Relaxed crystal structures

PrCoO3 (Pnma), relaxed in r2SCAN:
{"group": "Pnma", "cell": {"a": 5.331, "b": 7.572, "c": 5.394}, "sites": [["Pr", "4c", 0.0274, 0.25, 0.4947], ["Co", "4a", 0, 0, 0], ["O", "4c", 0.4958, 0.25, 0.5662], ["O", "8d", 0.2238, 0.5361, 0.7243]]}

PrScO3 (Pnma), relaxed in LDA:
{"group": "Pnma", "cell": {"a": 5.734, "b": 7.925, "c": 5.538}, "sites": [["Pr", "4c", 0.055, 0.25, 0.4853], ["Sc", "4a", 0, 0, 0], ["O", "4c", 0.4644, 0.25, 0.6028], ["O", "8d", 0.2025, 0.5547, 0.7017]]}

PrYO3 (Pnma), relaxed in r2SCAN:
{"group": "Pnma", "cell": {"a": 6.076, "b": 8.515, "c": 5.826}, "sites": [["Pr", "4c", 0.0544, 0.25, 0.4801], ["Y", "4a", 0, 0, 0], ["O", "4c", 0.4373, 0.25, 0.6344], ["O", "8d", 0.1956, 0.5722, 0.6934]]}

PrBiO3 (Pnma), relaxed in r2SCAN:
{"group": "Pnma", "cell": {"a": 6.246, "b": 8.827, "c": 5.92}, "sites": [["Pr", "4c", 0.0592, 0.25, 0.4751], ["Bi", "4a", 0, 0, 0], ["O", "4c", 0.4183, 0.25, 0.655], ["O", "8d", 0.1927, 0.582, 0.6878]]}

PrBiO3 (Pnma), relaxed in r2SCAN:
{"group": "Pnma", "cell": {"a": 6.514, "b": 8.712, "c": 5.958}, "sites": [["Bi", "4c", 0.0235, 0.25, 0.4869], ["Pr", "4a", 0, 0, 0], ["O", "4c", 0.4362, 0.25, 0.6699], ["O", "8d", 0.173, 0.5756, 0.6529]]}
